Relaxed structures from a DFT study of an adatom of Cl on free-standing monolayer phosphorene

They can include metastable forms and reference structures, such as a clean host or a free molecule. Learned potentials proposed many of the starting structures, and made any amorphous part.

A slab (ClP144, charge -2, net moment 1 μB), relaxed in r2SCAN+rVV10:
145
Lattice="19.7268 0 0 0 27.5215 0 0 0 18" pbc="T T F"
P 0.155 27.032 6.639
P 1.754 25.509 6.733
P 1.653 16.446 6.841
P 4.942 16.444 6.838
P 8.231 16.442 6.839
P 11.523 16.444 6.845
P 14.808 16.446 6.849
P 18.092 16.447 6.846
P 0.01 17.917 6.815
P 3.299 17.914 6.809
P 6.589 17.911 6.81
P 9.878 17.91 6.814
P 13.166 17.917 6.822
P 16.45 17.918 6.823
P 4.969 21.016 6.779
P 8.265 21.017 6.782
P 1.664 21.051 6.78
P 11.558 21.059 6.805
P 14.835 21.085 6.822
P 18.095 21.08 6.803
P 0.025 22.534 6.794
P 3.333 22.493 6.78
P 6.619 22.482 6.777
P 9.897 22.505 6.803
P 13.189 22.548 6.836
P 16.466 22.569 6.837
P 5.026 25.586 6.796
P 3.366 27.028 6.809
P 3.277 13.317 6.93
P 6.559 13.326 6.928
P 9.847 13.336 6.924
P 13.147 13.318 6.932
P 16.436 13.31 6.935
P 19.72 13.309 6.934
P 8.289 25.628 6.855
P 11.562 25.669 6.918
P 18.06 25.774 6.892
P 6.639 27.084 6.859
P 9.903 27.119 6.949
P 4.964 2.763 7.016
P 1.637 11.843 6.98
P 14.789 11.844 6.981
P 18.077 11.839 6.984
P 4.92 11.852 6.976
P 8.205 11.864 6.976
P 11.488 11.864 6.976
P 14.874 25.822 7.043
P 1.771 2.722 7.069
P 8.238 2.767 7.073
P 3.34 4.246 7.085
P 6.596 4.223 7.116
P 1.609 7.224 7.137
P 4.919 7.276 7.129
P 8.193 7.302 7.128
P 11.472 7.311 7.139
P 3.248 8.706 7.091
P 16.43 8.702 7.109
P 19.691 8.688 7.101
P 6.546 8.759 7.087
P 9.829 8.773 7.093
P 13.115 8.779 7.083
P 13.15 27.194 7.071
P 11.508 2.779 7.212
P 9.869 4.232 7.173
P 18.055 7.204 7.179
P 14.743 7.282 7.173
P 16.499 27.338 7.188
P 19.649 3.887 7.305
P 13.15 4.226 7.29
P 14.781 2.776 7.364
P 16.472 4.106 7.503
P 18.516 2.029 7.805
P 0.101 0.408 8.67
P 6.599 18.748 8.904
P 0.019 18.772 8.896
P 3.305 18.765 8.895
P 9.891 18.754 8.905
P 13.177 18.764 8.909
P 16.464 18.771 8.905
P 1.665 20.237 8.88
P 4.96 20.219 8.887
P 8.244 20.215 8.892
P 11.531 20.226 8.901
P 14.82 20.235 8.907
P 18.105 20.241 8.892
P 0.041 23.345 8.888
P 3.337 23.3 8.882
P 6.62 23.272 8.888
P 9.895 23.285 8.917
P 13.194 23.322 8.95
P 16.506 23.379 8.939
P 4.993 24.747 8.891
P 8.252 24.747 8.934
P 1.704 24.787 8.856
P 18.158 24.852 8.94
P 3.394 0.227 8.951
P 6.6 0.324 8.985
P 1.8 1.707 9.046
P 4.955 1.754 9.042
P 0.004 14.203 8.999
P 3.288 14.207 9
P 6.573 14.211 9.005
P 9.86 14.209 9.001
P 13.153 14.201 9.002
P 16.442 14.201 9.001
P 1.645 15.672 8.957
P 4.93 15.676 8.96
P 8.218 15.677 8.963
P 11.51 15.67 8.962
P 14.799 15.667 8.961
P 18.087 15.668 8.958
P 11.527 24.762 8.977
P 14.828 24.807 9.042
P 9.816 0.339 9.085
P 8.196 1.806 9.109
P 1.626 11.083 9.1
P 4.901 11.094 9.103
P 8.192 11.125 9.109
P 11.48 11.133 9.104
P 14.785 11.095 9.103
P 18.074 11.081 9.103
P 13.012 0.323 9.211
P 11.414 1.82 9.247
P 3.296 4.98 9.208
P 6.562 5.015 9.233
P 1.615 6.411 9.237
P 4.914 6.478 9.237
P 8.176 6.511 9.243
P 3.266 9.615 9.154
P 6.557 9.645 9.159
P 16.425 9.618 9.161
P 19.714 9.61 9.153
P 9.837 9.662 9.164
P 13.116 9.655 9.151
P 19.696 4.936 9.316
P 9.828 5.059 9.268
P 18.08 6.471 9.301
P 11.444 6.556 9.264
P 14.705 6.669 9.317
P 16.327 0.465 9.398
P 14.601 1.804 9.376
P 13.11 5.127 9.355
P 16.31 5.152 9.43
P 17.517 2.339 9.722
Cl 18.748 1.61 11.361

A slab (ClP144, charge -2, net moment 1 μB), relaxed in r2SCAN+rVV10:
145
Lattice="19.7268 0 0 0 27.5215 0 0 0 18" pbc="T T F"
P 0.152 27.018 6.65
P 3.275 13.327 6.842
P 6.557 13.336 6.84
P 9.846 13.347 6.836
P 13.146 13.328 6.846
P 16.435 13.32 6.85
P 19.718 13.319 6.848
P 1.651 16.462 6.796
P 4.941 16.459 6.793
P 8.231 16.457 6.794
P 11.522 16.459 6.801
P 14.807 16.462 6.806
P 18.091 16.463 6.803
P 0.008 17.932 6.793
P 3.298 17.929 6.786
P 6.588 17.927 6.787
P 9.878 17.926 6.792
P 13.165 17.932 6.801
P 16.449 17.933 6.803
P 4.969 21.022 6.795
P 8.265 21.023 6.799
P 1.663 21.057 6.796
P 11.557 21.065 6.824
P 14.834 21.091 6.842
P 18.093 21.087 6.822
P 0.024 22.539 6.822
P 3.333 22.498 6.805
P 6.619 22.487 6.802
P 9.896 22.51 6.831
P 1.752 25.496 6.757
P 5.025 25.575 6.816
P 3.364 27.015 6.817
P 18.076 11.847 6.886
P 1.636 11.852 6.88
P 4.918 11.861 6.876
P 8.204 11.874 6.874
P 11.487 11.874 6.875
P 14.787 11.853 6.883
P 13.188 22.554 6.866
P 16.465 22.574 6.867
P 8.288 25.619 6.877
P 11.562 25.66 6.943
P 18.058 25.76 6.918
P 6.638 27.074 6.867
P 1.768 2.708 7.033
P 4.962 2.748 6.977
P 8.238 2.752 7.037
P 3.337 4.232 7.025
P 1.608 7.219 7.042
P 4.917 7.271 7.031
P 8.193 7.296 7.03
P 11.472 7.304 7.042
P 3.246 8.701 6.986
P 16.428 8.696 7.007
P 19.689 8.683 6.998
P 6.545 8.754 6.98
P 9.829 8.768 6.987
P 13.115 8.773 6.978
P 9.903 27.109 6.961
P 6.596 4.209 7.056
P 9.869 4.218 7.115
P 18.053 7.199 7.087
P 14.742 7.275 7.08
P 14.871 25.811 7.071
P 13.15 27.184 7.086
P 11.508 2.764 7.181
P 13.151 4.211 7.237
P 16.497 27.327 7.201
P 14.782 2.762 7.337
P 19.646 3.877 7.256
P 16.472 4.094 7.456
P 18.512 2.029 7.79
P 0.101 0.415 8.669
P 3.392 0.24 8.949
P 0.002 14.189 8.924
P 3.287 14.193 8.923
P 6.571 14.197 8.928
P 9.858 14.195 8.924
P 13.151 14.187 8.927
P 16.441 14.187 8.926
P 1.644 15.658 8.901
P 4.929 15.662 8.903
P 8.217 15.663 8.907
P 11.509 15.656 8.906
P 14.797 15.653 8.906
P 18.086 15.654 8.903
P 6.598 18.735 8.894
P 9.889 18.741 8.896
P 0.019 18.759 8.887
P 3.304 18.752 8.885
P 13.176 18.75 8.9
P 16.462 18.758 8.897
P 1.664 20.224 8.888
P 4.959 20.207 8.894
P 8.243 20.202 8.9
P 11.53 20.213 8.911
P 14.818 20.222 8.918
P 18.104 20.228 8.902
P 0.042 23.343 8.92
P 3.336 23.299 8.91
P 6.619 23.272 8.917
P 9.893 23.285 8.947
P 4.992 24.748 8.916
P 1.704 24.787 8.884
P 6.597 0.337 8.983
P 1.799 1.72 9.024
P 4.953 1.769 9.019
P 3.265 9.614 9.047
P 6.556 9.644 9.05
P 19.713 9.609 9.049
P 13.114 9.654 9.045
P 1.625 11.081 8.996
P 4.901 11.092 8.997
P 8.191 11.122 9.002
P 11.479 11.131 8.999
P 14.783 11.093 9
P 18.073 11.079 9.001
P 13.192 23.32 8.982
P 16.505 23.378 8.972
P 8.25 24.748 8.961
P 11.526 24.762 9.007
P 18.158 24.851 8.972
P 9.813 0.353 9.088
P 8.194 1.821 9.087
P 3.295 4.994 9.136
P 4.914 6.492 9.147
P 16.423 9.617 9.057
P 9.836 9.661 9.056
P 14.827 24.807 9.075
P 13.01 0.337 9.218
P 11.412 1.835 9.231
P 6.561 5.029 9.161
P 9.827 5.074 9.197
P 1.615 6.427 9.15
P 8.175 6.525 9.153
P 18.081 6.488 9.217
P 11.442 6.57 9.176
P 14.703 6.684 9.23
P 19.696 4.954 9.25
P 13.108 5.143 9.287
P 16.327 0.48 9.401
P 14.601 1.819 9.364
P 16.31 5.171 9.365
P 17.518 2.359 9.707
Cl 18.75 1.647 11.35

A slab (ClP144, charge -2, net moment 1 μB), relaxed in r2SCAN+rVV10:
145
Lattice="19.7268 0 0 0 27.5215 0 0 0 18" pbc="T T F"
P 1.644 2.683 6.636
P 4.934 2.696 6.629
P 8.222 2.706 6.626
P 11.506 2.706 6.626
P 14.794 2.696 6.629
P 18.083 2.683 6.637
P 0 4.152 6.635
P 3.284 4.158 6.631
P 6.574 4.17 6.625
P 9.864 4.176 6.623
P 13.154 4.17 6.625
P 16.444 4.158 6.632
P 1.645 7.291 6.628
P 4.933 7.293 6.626
P 8.221 7.295 6.624
P 11.507 7.295 6.624
P 14.794 7.293 6.626
P 18.083 7.291 6.628
P 0 8.76 6.629
P 3.289 8.761 6.628
P 6.577 8.762 6.626
P 9.864 8.764 6.624
P 13.151 8.762 6.626
P 16.439 8.761 6.629
P 1.644 11.889 6.632
P 4.932 11.887 6.63
P 8.22 11.884 6.627
P 11.508 11.883 6.627
P 14.796 11.887 6.63
P 18.084 11.889 6.632
P 0 13.359 6.629
P 3.289 13.357 6.63
P 6.577 13.353 6.629
P 9.864 13.351 6.627
P 13.151 13.353 6.629
P 16.439 13.357 6.63
P 1.639 16.494 6.637
P 4.926 16.483 6.633
P 8.219 16.469 6.628
P 11.509 16.469 6.628
P 14.802 16.483 6.633
P 18.088 16.494 6.637
P 6.578 17.941 6.631
P 9.864 17.935 6.628
P 13.15 17.941 6.631
P 0 17.968 6.63
P 3.286 17.958 6.631
P 16.442 17.958 6.631
P 1.618 21.111 6.633
P 4.926 21.071 6.644
P 8.219 21.055 6.637
P 11.508 21.055 6.637
P 14.802 21.071 6.644
P 18.11 21.11 6.634
P 6.58 22.527 6.645
P 9.864 22.52 6.637
P 13.148 22.527 6.645
P 0 22.601 6.618
P 8.222 25.642 6.64
P 11.506 25.642 6.641
P 6.574 27.104 6.641
P 9.864 27.111 6.636
P 13.154 27.104 6.641
P 3.287 22.546 6.665
P 16.44 22.546 6.666
P 1.643 25.576 6.682
P 4.938 25.627 6.656
P 14.79 25.627 6.657
P 18.084 25.576 6.682
P 0.001 27.046 6.654
P 3.274 27.069 6.655
P 16.454 27.069 6.655
P 0.001 0.377 8.742
P 3.292 0.396 8.74
P 6.58 0.416 8.732
P 9.864 0.422 8.732
P 13.147 0.416 8.733
P 16.436 0.396 8.741
P 1.64 1.854 8.73
P 4.928 1.874 8.724
P 8.22 1.888 8.727
P 11.508 1.888 8.727
P 14.8 1.874 8.725
P 18.088 1.854 8.73
P 0.001 4.99 8.724
P 3.289 4.993 8.723
P 6.578 4.998 8.722
P 9.864 5.001 8.723
P 13.15 4.998 8.722
P 16.438 4.993 8.723
P 1.644 6.46 8.72
P 4.932 6.464 8.721
P 8.22 6.468 8.723
P 11.508 6.468 8.723
P 14.796 6.464 8.721
P 18.084 6.46 8.72
P 0.001 9.589 8.723
P 3.289 9.589 8.723
P 6.577 9.588 8.725
P 9.864 9.588 8.726
P 13.15 9.588 8.725
P 16.439 9.589 8.723
P 1.645 11.058 8.725
P 4.933 11.057 8.725
P 8.221 11.057 8.727
P 11.507 11.057 8.727
P 14.794 11.057 8.725
P 18.083 11.058 8.725
P 0 14.189 8.722
P 3.286 14.187 8.724
P 6.574 14.18 8.726
P 9.864 14.175 8.728
P 13.153 14.18 8.726
P 16.442 14.187 8.723
P 8.221 15.645 8.727
P 11.506 15.645 8.727
P 1.644 15.659 8.73
P 4.932 15.652 8.726
P 14.795 15.652 8.726
P 18.084 15.659 8.73
P 0.001 18.802 8.729
P 3.271 18.793 8.723
P 6.573 18.762 8.728
P 9.864 18.756 8.729
P 13.154 18.762 8.728
P 16.456 18.792 8.723
P 4.935 20.237 8.731
P 8.221 20.224 8.732
P 11.506 20.224 8.732
P 14.793 20.237 8.732
P 1.638 20.276 8.74
P 18.09 20.275 8.74
P 6.585 23.346 8.741
P 9.864 23.349 8.735
P 13.143 23.347 8.741
P 8.224 24.816 8.737
P 11.504 24.816 8.738
P 3.292 23.347 8.767
P 16.435 23.347 8.767
P 1.646 24.819 8.806
P 4.941 24.81 8.751
P 14.787 24.81 8.752
P 18.081 24.819 8.807
P 0 23.316 8.879
Cl -0.001 23.913 11.382

A slab (ClP144, charge +1), relaxed in HSE06:
145
Lattice="19.7035 0 0 0 27.4992 0 0 0 18" pbc="T T F"
P 1.644 7.296 7.02
P 4.929 7.287 7.02
P 8.211 7.279 7.021
P 11.493 7.279 7.021
P 14.775 7.287 7.02
P 18.06 7.296 7.02
P 0 8.765 7
P 3.29 8.761 7.003
P 6.573 8.754 7.005
P 9.852 8.75 7.007
P 13.131 8.754 7.005
P 16.414 8.762 7.003
P 1.643 11.883 7.012
P 4.927 11.881 7.012
P 8.21 11.879 7.011
P 11.493 11.879 7.011
P 14.776 11.881 7.012
P 18.061 11.883 7.012
P 9.852 13.35 7.024
P 0 13.352 7.024
P 3.286 13.352 7.024
P 6.57 13.35 7.024
P 13.134 13.351 7.024
P 16.418 13.352 7.024
P 1.642 2.725 7.087
P 4.931 2.686 7.113
P 8.211 2.676 7.111
P 11.493 2.676 7.111
P 14.773 2.686 7.112
P 18.062 2.725 7.087
P 9.852 4.148 7.074
P 0 4.199 7.059
P 3.305 4.177 7.061
P 6.575 4.153 7.074
P 13.129 4.153 7.073
P 16.399 4.178 7.061
P 1.643 16.465 7.069
P 4.929 16.466 7.068
P 8.212 16.467 7.067
P 11.492 16.467 7.067
P 14.775 16.466 7.068
P 18.061 16.465 7.069
P 0 17.932 7.1
P 3.285 17.933 7.097
P 6.57 17.936 7.094
P 9.852 17.938 7.093
P 13.133 17.936 7.094
P 16.418 17.933 7.097
P 4.935 21.037 7.142
P 14.769 21.037 7.142
P 8.212 21.053 7.146
P 11.492 21.053 7.146
P 1.643 21.029 7.151
P 18.06 21.029 7.151
P 0 22.495 7.188
P 3.285 22.497 7.179
P 6.567 22.518 7.171
P 9.852 22.524 7.171
P 13.136 22.518 7.171
P 16.418 22.497 7.179
P 4.921 25.61 7.212
P 8.208 25.614 7.186
P 11.496 25.614 7.186
P 14.783 25.61 7.212
P 3.279 27.081 7.205
P 6.562 27.081 7.185
P 9.852 27.084 7.172
P 13.142 27.081 7.185
P 16.425 27.081 7.205
P 1.664 25.585 7.276
P 18.04 25.585 7.276
P 0 26.996 7.308
P 0 5.048 9.122
P 3.286 5.037 9.123
P 6.57 5.019 9.135
P 9.852 5.014 9.135
P 13.134 5.019 9.134
P 16.417 5.037 9.123
P 1.647 6.509 9.109
P 4.935 6.495 9.11
P 8.213 6.485 9.111
P 11.491 6.486 9.111
P 14.769 6.496 9.11
P 18.056 6.509 9.109
P 0 9.587 9.077
P 3.286 9.586 9.08
P 6.569 9.581 9.081
P 9.852 9.579 9.082
P 13.135 9.581 9.081
P 16.418 9.586 9.08
P 8.211 11.048 9.085
P 11.492 11.048 9.085
P 1.643 11.053 9.085
P 4.929 11.051 9.086
P 14.775 11.051 9.086
P 18.06 11.053 9.085
P 0 14.145 9.112
P 3.286 14.145 9.112
P 6.57 14.145 9.112
P 9.852 14.145 9.112
P 13.134 14.145 9.112
P 16.418 14.145 9.112
P 1.643 15.612 9.133
P 4.928 15.614 9.133
P 8.211 15.614 9.133
P 11.493 15.614 9.133
P 14.776 15.614 9.133
P 18.061 15.612 9.133
P 9.852 0.433 9.24
P 0 0.705 9.162
P 4.945 1.926 9.219
P 8.215 1.909 9.212
P 11.489 1.909 9.212
P 14.759 1.926 9.219
P 1.744 2.036 9.221
P 17.96 2.036 9.221
P 0 18.709 9.194
P 3.29 18.713 9.19
P 6.573 18.72 9.186
P 9.852 18.725 9.185
P 13.13 18.72 9.186
P 16.413 18.713 9.19
P 1.644 20.176 9.215
P 4.929 20.185 9.208
P 8.211 20.194 9.21
P 11.493 20.194 9.21
P 14.774 20.185 9.208
P 18.06 20.176 9.215
P 6.573 0.438 9.25
P 13.131 0.438 9.25
P 3.301 0.456 9.261
P 16.402 0.455 9.261
P 0 23.256 9.288
P 3.313 23.262 9.276
P 6.577 23.315 9.262
P 9.852 23.323 9.259
P 13.127 23.315 9.262
P 16.391 23.262 9.276
P 1.661 24.709 9.33
P 18.043 24.709 9.331
P 4.923 24.771 9.287
P 8.211 24.794 9.266
P 11.493 24.794 9.266
P 14.78 24.771 9.287
Cl 0 27.372 11

A slab (ClP144, net moment 1 μB), relaxed in HSE06:
145
Lattice="19.7035 0 0 0 27.4992 0 0 0 18" pbc="T T F"
P 1.642 2.704 6.846
P 4.924 2.707 6.839
P 8.209 2.711 6.838
P 11.494 2.711 6.838
P 14.779 2.707 6.839
P 18.062 2.704 6.846
P 1.64 21.049 6.796
P 4.923 21.044 6.83
P 8.21 21.03 6.834
P 11.494 21.03 6.834
P 14.781 21.044 6.83
P 18.063 21.049 6.796
P 0 22.493 6.791
P 3.284 22.52 6.824
P 6.573 22.505 6.825
P 9.852 22.5 6.823
P 13.131 22.505 6.825
P 16.42 22.52 6.824
P 4.928 25.609 6.834
P 8.21 25.621 6.82
P 11.494 25.621 6.82
P 14.775 25.609 6.834
P 0 27.06 6.842
P 3.274 27.063 6.841
P 6.564 27.086 6.826
P 9.852 27.091 6.822
P 13.14 27.086 6.826
P 16.43 27.063 6.841
P 0 4.173 6.855
P 3.281 4.176 6.854
P 6.566 4.179 6.851
P 9.852 4.18 6.851
P 13.138 4.179 6.851
P 16.422 4.176 6.854
P 1.642 7.299 6.887
P 4.925 7.299 6.886
P 8.21 7.299 6.886
P 11.494 7.299 6.886
P 14.778 7.299 6.887
P 18.062 7.299 6.887
P 0 8.768 6.903
P 3.283 8.768 6.902
P 6.567 8.768 6.901
P 9.852 8.768 6.901
P 13.136 8.768 6.901
P 16.42 8.768 6.902
P 1.642 11.877 6.92
P 4.925 11.877 6.92
P 8.209 11.877 6.919
P 11.494 11.877 6.919
P 14.779 11.877 6.92
P 18.062 11.877 6.921
P 0 13.345 6.921
P 3.283 13.345 6.92
P 6.567 13.345 6.918
P 9.852 13.344 6.918
P 13.137 13.345 6.919
P 16.42 13.345 6.92
P 8.208 16.448 6.892
P 11.496 16.448 6.892
P 1.64 16.457 6.894
P 4.921 16.453 6.895
P 14.782 16.453 6.896
P 18.064 16.457 6.894
P 0 17.926 6.881
P 3.282 17.924 6.878
P 6.566 17.918 6.874
P 9.852 17.916 6.873
P 13.137 17.918 6.874
P 16.422 17.924 6.878
P 1.633 25.581 6.859
P 18.071 25.581 6.859
P 0 0.398 8.914
P 3.285 0.4 8.914
P 6.568 0.405 8.904
P 9.852 0.406 8.902
P 13.135 0.405 8.904
P 16.419 0.4 8.914
P 1.642 1.867 8.917
P 4.925 1.871 8.91
P 8.21 1.874 8.91
P 11.494 1.874 8.91
P 14.779 1.871 8.91
P 18.062 1.867 8.917
P 0 4.981 8.939
P 3.284 4.982 8.938
P 6.567 4.982 8.936
P 9.852 4.982 8.936
P 13.137 4.982 8.936
P 16.42 4.982 8.938
P 0 18.794 8.943
P 3.274 18.786 8.94
P 6.563 18.769 8.938
P 9.852 18.763 8.94
P 13.14 18.769 8.938
P 16.429 18.786 8.94
P 4.926 20.244 8.916
P 8.21 20.233 8.921
P 11.493 20.233 8.921
P 14.778 20.244 8.916
P 1.637 20.262 8.893
P 18.066 20.262 8.893
P 3.296 23.316 8.914
P 6.578 23.324 8.903
P 9.852 23.331 8.897
P 13.125 23.324 8.903
P 16.408 23.316 8.914
P 4.935 24.787 8.91
P 8.213 24.799 8.897
P 11.491 24.799 8.897
P 14.769 24.787 8.91
P 1.642 6.451 8.954
P 4.925 6.451 8.953
P 8.209 6.451 8.953
P 11.494 6.451 8.953
P 14.778 6.451 8.953
P 18.062 6.451 8.954
P 0 9.575 8.986
P 3.284 9.575 8.985
P 6.568 9.575 8.985
P 9.852 9.576 8.984
P 13.136 9.575 8.985
P 16.42 9.575 8.986
P 1.642 11.045 8.994
P 4.926 11.045 8.994
P 8.21 11.046 8.993
P 11.494 11.046 8.993
P 14.778 11.045 8.994
P 18.062 11.045 8.994
P 0 14.181 8.993
P 3.283 14.18 8.992
P 6.567 14.179 8.991
P 9.852 14.178 8.99
P 13.137 14.179 8.991
P 16.421 14.18 8.993
P 4.925 15.65 8.98
P 8.209 15.648 8.978
P 11.494 15.648 8.978
P 14.779 15.65 8.98
P 1.641 15.651 8.979
P 18.062 15.651 8.979
P 0 23.375 9.018
P 1.684 24.824 8.962
P 18.019 24.824 8.962
Cl 0 23.242 11.209

A slab (ClP144, net moment 1 μB), relaxed in HSE06:
145
Lattice="19.7035 0 0 0 27.4992 0 0 0 18" pbc="T T F"
P 8.21 2.703 6.845
P 11.494 2.703 6.845
P 8.21 11.865 6.85
P 11.494 11.865 6.85
P 14.778 11.865 6.85
P 0 13.334 6.849
P 3.283 13.334 6.848
P 6.567 13.334 6.848
P 9.852 13.334 6.847
P 13.136 13.334 6.848
P 16.42 13.334 6.848
P 1.642 16.453 6.841
P 4.925 16.452 6.841
P 8.209 16.452 6.84
P 11.494 16.452 6.84
P 14.779 16.452 6.841
P 18.062 16.453 6.841
P 0 17.922 6.838
P 3.283 17.922 6.837
P 6.567 17.921 6.836
P 9.852 17.921 6.835
P 13.137 17.921 6.836
P 16.42 17.922 6.837
P 1.64 21.045 6.825
P 4.922 21.041 6.826
P 8.208 21.036 6.822
P 11.496 21.036 6.822
P 14.782 21.041 6.826
P 18.064 21.045 6.825
P 0 22.514 6.826
P 3.282 22.512 6.823
P 6.566 22.507 6.818
P 9.852 22.504 6.818
P 13.137 22.507 6.818
P 16.422 22.512 6.823
P 1.64 25.641 6.781
P 4.923 25.636 6.814
P 8.21 25.622 6.817
P 11.494 25.622 6.817
P 14.781 25.636 6.814
P 18.063 25.641 6.781
P 0 27.085 6.793
P 3.283 27.111 6.826
P 6.572 27.096 6.826
P 9.852 27.091 6.823
P 13.131 27.096 6.826
P 16.42 27.112 6.826
P 1.633 2.663 6.886
P 4.928 2.691 6.86
P 14.775 2.691 6.86
P 18.071 2.663 6.886
P 0 4.141 6.872
P 3.274 4.144 6.87
P 16.43 4.144 6.87
P 6.564 4.167 6.855
P 9.852 4.172 6.85
P 13.14 4.167 6.855
P 1.642 7.272 6.861
P 4.925 7.276 6.854
P 8.209 7.279 6.853
P 11.494 7.279 6.853
P 14.779 7.276 6.854
P 18.062 7.272 6.861
P 0 8.741 6.856
P 3.281 8.744 6.855
P 6.566 8.747 6.852
P 9.852 8.748 6.852
P 13.138 8.747 6.852
P 16.422 8.744 6.855
P 1.642 11.865 6.851
P 4.925 11.865 6.85
P 18.062 11.865 6.851
P 3.296 0.386 8.925
P 6.579 0.395 8.912
P 9.852 0.401 8.906
P 13.125 0.395 8.912
P 16.408 0.386 8.925
P 4.935 1.858 8.932
P 8.213 1.87 8.918
P 11.491 1.87 8.918
P 14.768 1.858 8.932
P 0 4.982 8.943
P 3.285 4.983 8.942
P 6.569 4.987 8.932
P 9.852 4.989 8.929
P 13.135 4.987 8.932
P 16.419 4.983 8.942
P 1.642 6.451 8.939
P 4.925 6.454 8.931
P 8.21 6.458 8.931
P 11.494 6.458 8.931
P 14.779 6.454 8.931
P 18.062 6.451 8.939
P 0 9.573 8.93
P 3.284 9.573 8.93
P 6.567 9.573 8.928
P 9.852 9.573 8.928
P 13.137 9.573 8.928
P 16.42 9.573 8.93
P 1.642 11.042 8.928
P 4.925 11.042 8.927
P 8.209 11.042 8.927
P 11.494 11.042 8.927
P 14.778 11.042 8.927
P 18.062 11.042 8.928
P 0 14.163 8.923
P 3.284 14.163 8.923
P 6.568 14.163 8.922
P 9.852 14.163 8.922
P 13.136 14.163 8.922
P 16.42 14.163 8.923
P 1.642 15.632 8.92
P 4.926 15.632 8.919
P 8.21 15.633 8.919
P 11.494 15.633 8.919
P 14.778 15.632 8.919
P 18.062 15.632 8.92
P 0 18.755 8.912
P 3.283 18.754 8.911
P 6.567 18.753 8.909
P 9.852 18.753 8.909
P 13.137 18.753 8.909
P 16.421 18.754 8.911
P 1.642 20.224 8.904
P 4.925 20.223 8.905
P 8.209 20.222 8.902
P 11.494 20.222 8.902
P 14.779 20.223 8.905
P 18.062 20.224 8.904
P 6.563 23.335 8.893
P 9.852 23.328 8.893
P 13.14 23.335 8.893
P 0 23.359 8.899
P 3.275 23.351 8.895
P 16.429 23.35 8.895
P 1.637 24.827 8.868
P 4.926 24.809 8.889
P 8.21 24.798 8.893
P 11.493 24.798 8.893
P 14.778 24.809 8.889
P 18.066 24.827 8.868
P 0 0.445 9.031
P 1.685 1.895 8.985
P 18.019 1.895 8.985
Cl 0 0.293 11.219

A slab (ClP144, charge -1), relaxed in HSE06:
145
Lattice="19.7035 0 0 0 27.4992 0 0 0 18" pbc="T T F"
P 1.641 11.855 6.641
P 4.924 11.857 6.643
P 8.209 11.859 6.644
P 11.495 11.859 6.644
P 14.78 11.857 6.642
P 18.063 11.855 6.641
P 0 13.325 6.637
P 3.282 13.325 6.638
P 6.566 13.327 6.64
P 9.852 13.328 6.64
P 13.138 13.327 6.639
P 16.422 13.325 6.638
P 1.64 16.457 6.635
P 4.923 16.456 6.637
P 8.208 16.454 6.639
P 11.495 16.454 6.638
P 14.781 16.456 6.637
P 18.063 16.457 6.635
P 0 17.929 6.631
P 3.282 17.927 6.635
P 6.566 17.924 6.639
P 9.852 17.921 6.641
P 13.137 17.924 6.638
P 16.422 17.927 6.634
P 18.068 21.066 6.65
P 0 22.542 6.648
P 1.64 2.621 6.733
P 18.064 2.621 6.733
P 4.929 2.677 6.712
P 8.211 2.695 6.7
P 11.493 2.695 6.7
P 14.774 2.677 6.711
P 0 4.092 6.698
P 3.266 4.116 6.703
P 16.438 4.116 6.702
P 6.562 4.155 6.697
P 9.852 4.163 6.695
P 13.141 4.155 6.696
P 1.641 7.246 6.669
P 18.063 7.246 6.669
P 4.924 7.26 6.666
P 8.209 7.27 6.669
P 11.494 7.271 6.668
P 14.779 7.26 6.665
P 0 8.716 6.662
P 3.277 8.723 6.661
P 6.563 8.734 6.66
P 9.852 8.739 6.66
P 13.141 8.735 6.659
P 16.427 8.723 6.66
P 8.207 21.043 6.654
P 11.496 21.043 6.653
P 1.636 21.066 6.65
P 4.916 21.055 6.653
P 14.787 21.055 6.652
P 3.28 22.532 6.652
P 6.566 22.514 6.661
P 9.852 22.509 6.662
P 13.137 22.514 6.66
P 16.424 22.532 6.652
P 4.915 25.64 6.69
P 8.207 25.621 6.69
P 11.496 25.621 6.689
P 14.788 25.639 6.688
P 1.611 25.682 6.673
P 18.094 25.682 6.673
P 3.279 27.116 6.716
P 6.569 27.093 6.701
P 9.852 27.085 6.697
P 13.134 27.093 6.7
P 16.424 27.115 6.714
P 0 27.177 6.664
P 4.916 6.45 8.747
P 14.788 6.45 8.746
P 0 9.563 8.731
P 3.282 9.565 8.731
P 6.566 9.571 8.73
P 9.852 9.575 8.73
P 13.138 9.571 8.73
P 16.422 9.565 8.73
P 1.64 11.034 8.72
P 4.921 11.037 8.721
P 8.208 11.041 8.723
P 11.496 11.041 8.722
P 14.782 11.037 8.721
P 18.064 11.034 8.72
P 0 14.159 8.711
P 3.281 14.159 8.712
P 6.565 14.158 8.714
P 9.852 14.158 8.714
P 13.138 14.158 8.713
P 16.422 14.159 8.711
P 1.64 15.629 8.711
P 4.923 15.627 8.712
P 8.209 15.626 8.714
P 11.495 15.626 8.713
P 14.78 15.627 8.712
P 18.063 15.629 8.711
P 6.562 18.745 8.716
P 9.852 18.741 8.718
P 13.141 18.745 8.716
P 0 18.755 8.71
P 3.278 18.751 8.713
P 16.426 18.752 8.712
P 1.64 20.225 8.724
P 4.922 20.217 8.724
P 8.209 20.209 8.725
P 11.495 20.209 8.724
P 14.782 20.217 8.723
P 18.064 20.225 8.723
P 6.56 23.32 8.743
P 9.852 23.314 8.745
P 13.144 23.32 8.742
P 0 23.361 8.737
P 3.262 23.35 8.733
P 16.441 23.351 8.732
P 3.285 0.402 8.807
P 6.574 0.404 8.781
P 9.852 0.406 8.773
P 13.13 0.403 8.779
P 16.418 0.402 8.805
P 1.643 1.878 8.849
P 4.93 1.867 8.792
P 8.212 1.873 8.776
P 11.492 1.873 8.776
P 14.773 1.867 8.79
P 18.061 1.877 8.849
P 0 4.95 8.768
P 3.284 4.969 8.77
P 6.568 4.993 8.765
P 9.852 4.999 8.765
P 13.136 4.993 8.764
P 16.42 4.969 8.769
P 1.634 6.428 8.75
P 18.069 6.429 8.75
P 8.207 6.465 8.751
P 11.496 6.465 8.751
P 1.633 24.835 8.758
P 4.923 24.795 8.754
P 8.209 24.782 8.758
P 11.495 24.782 8.758
P 14.781 24.796 8.753
P 18.07 24.835 8.758
P 0 0.377 8.932
Cl 0.008 0.999 11.369
